Relaxed surfaces of Ni3O4 (Cmmm)

Miller indices refer to the conventional cell with roughly a = 5.8 Å, b = 8.2 Å, c = 2.9 Å. A slab's termination, or an adsorbate's site, needn't be the most stable one. Unless it was free, the lattice is the bulk crystal's, which may come from another functional.

A (201) slab with H added as an adsorbate (1 H, 12 Ni and 16 O atoms, net moment 3 μB), relaxed in r2SCAN+U with the first 7 atoms held:
29
Lattice="5.809 0 0 0.0217 5.8089 0 0 0 20.5035" pbc="T T F"
O 5.71 5.691 5.723
Ni 4.533 1.497 5.946
Ni 1.513 4.532 5.945
O 5.769 3.147 5.952
Ni 4.467 4.452 6.03
O 3.166 5.758 5.953
O 3.128 3.116 6.084
O 4.357 4.339 7.862
Ni 3.028 0.127 7.967
O 4.353 1.711 7.983
Ni 0.144 3.017 7.965
Ni 3.033 3.02 7.973
O 1.727 4.344 7.983
O 1.717 1.705 8.128
O 2.962 2.955 9.859
O 0.318 0.303 10.032
O 2.944 0.297 10.033
Ni 1.64 1.626 10.009
Ni 4.525 1.618 10.049
O 0.306 2.927 10.035
Ni 1.622 4.527 10.037
Ni 0.165 0.151 11.939
O 1.597 1.573 11.877
Ni 3.062 0.166 12.064
O 4.677 1.462 12.147
Ni 0.214 3.055 12.063
O 1.498 4.657 12.188
O 4.565 4.531 12.392
H 4.394 4.359 13.327

A (201) slab with H added as an adsorbate (1 H, 12 Ni and 16 O atoms, net moment 1 μB), relaxed in r2SCAN+U with the first 7 atoms held:
29
Lattice="5.809 0 0 0.0217 5.8089 0 0 0 20.5035" pbc="T T F"
O 5.71 5.691 5.723
Ni 4.533 1.497 5.946
Ni 1.513 4.532 5.945
O 5.769 3.147 5.952
Ni 4.467 4.452 6.03
O 3.166 5.758 5.953
O 3.128 3.116 6.084
O 4.356 4.338 7.863
Ni 3.033 0.125 7.974
O 4.358 1.711 7.974
Ni 0.141 3.026 7.973
Ni 3.038 3.025 7.974
O 1.729 4.349 7.976
O 1.714 1.705 8.174
O 2.99 2.977 9.857
O 2.953 0.31 10.037
Ni 4.56 1.589 10.037
Ni 1.665 1.655 10.023
O 0.322 2.948 10.039
Ni 1.61 4.554 10.038
O 0.358 0.354 10.143
O 1.663 1.63 11.953
Ni 5.791 3.169 12.038
Ni 3.147 0.011 12.05
Ni 0.143 0.154 12.098
O 4.646 1.481 12.089
O 1.484 4.649 12.092
H 2.255 2.315 12.315
O 4.702 4.706 12.431

A (201) slab with H added as an adsorbate (1 H, 12 Ni and 16 O atoms, net moment 1 μB), relaxed in r2SCAN+U with the first 7 atoms held:
29
Lattice="5.809 0 0 0.0217 5.8089 0 0 0 20.5035" pbc="T T F"
O 5.71 5.691 5.723
Ni 4.533 1.497 5.946
Ni 1.513 4.532 5.945
O 5.769 3.147 5.952
Ni 4.467 4.452 6.03
O 3.166 5.758 5.953
O 3.128 3.116 6.084
O 4.361 4.341 7.835
Ni 3.026 0.136 7.966
O 4.357 1.717 7.975
Ni 0.152 3.019 7.966
Ni 3.033 3.025 7.975
O 1.727 4.35 7.977
O 1.718 1.71 8.169
O 2.981 2.973 9.862
O 2.968 0.312 10.04
Ni 4.548 1.646 10.009
Ni 1.61 4.562 10.016
O 0.315 0.353 10.143
Ni 1.654 1.635 10.055
O 0.338 2.946 10.055
O 1.615 1.551 11.952
Ni 3.273 5.742 11.99
Ni 0.3 0.193 12.131
O 4.659 1.618 12.122
Ni 0.31 3.179 12.063
O 1.623 4.687 12.1
O 4.872 4.703 12.38
H 4.009 2.074 12.675

A (201) slab with H added as an adsorbate (1 H, 12 Ni and 16 O atoms, net moment 1 μB), relaxed in r2SCAN+U with the first 7 atoms held:
29
Lattice="5.809 0 0 0.0217 5.8089 0 0 0 20.5035" pbc="T T F"
O 5.71 5.691 5.723
Ni 4.533 1.497 5.946
Ni 1.513 4.532 5.945
O 5.769 3.147 5.952
Ni 4.467 4.452 6.03
O 3.166 5.758 5.953
O 3.128 3.116 6.084
O 4.356 4.338 7.862
Ni 3.03 0.129 7.966
O 4.356 1.711 7.974
Ni 0.145 3.023 7.965
Ni 3.035 3.021 7.974
O 1.729 4.346 7.976
O 1.718 1.706 8.152
O 2.97 2.957 9.858
O 2.952 0.307 10.033
Ni 1.636 1.627 10.02
Ni 4.551 1.613 10.035
O 0.318 2.945 10.032
Ni 1.632 4.544 10.029
O 0.321 0.313 10.078
O 1.565 1.561 11.918
Ni 3.115 0.229 12.036
Ni 0.242 3.121 12.033
Ni 0.23 0.234 12.072
O 4.724 1.528 12.112
O 1.542 4.722 12.113
O 4.713 4.7 12.453
H 4.597 4.58 13.404

A (201) slab (12 Ni and 16 O atoms), relaxed in r2SCAN+U with the first 7 atoms held:
28
Lattice="5.809 0 0 0.0217 5.8089 0 0 0 20.5035" pbc="T T F"
O 5.71 5.691 5.723
Ni 4.533 1.497 5.946
Ni 1.513 4.532 5.945
O 5.769 3.147 5.952
Ni 4.467 4.452 6.03
O 3.166 5.758 5.953
O 3.128 3.116 6.084
O 4.357 4.343 7.837
Ni 3.024 0.138 7.966
O 4.357 1.714 7.974
Ni 0.147 3.025 7.965
Ni 3.033 3.024 7.969
O 1.728 4.353 7.974
O 1.717 1.712 8.154
O 2.969 2.959 9.851
O 2.955 0.316 10.03
Ni 1.648 1.645 10.034
Ni 4.54 1.639 10.036
O 0.324 2.956 10.029
Ni 1.655 4.533 10.033
O 0.326 0.329 10.14
O 1.554 1.552 11.921
Ni 0.21 0.217 11.984
O 1.536 4.715 12.05
Ni 3.158 0.148 12.055
O 4.717 1.527 12.058
Ni 0.153 3.168 12.058
O 4.795 4.784 12.286
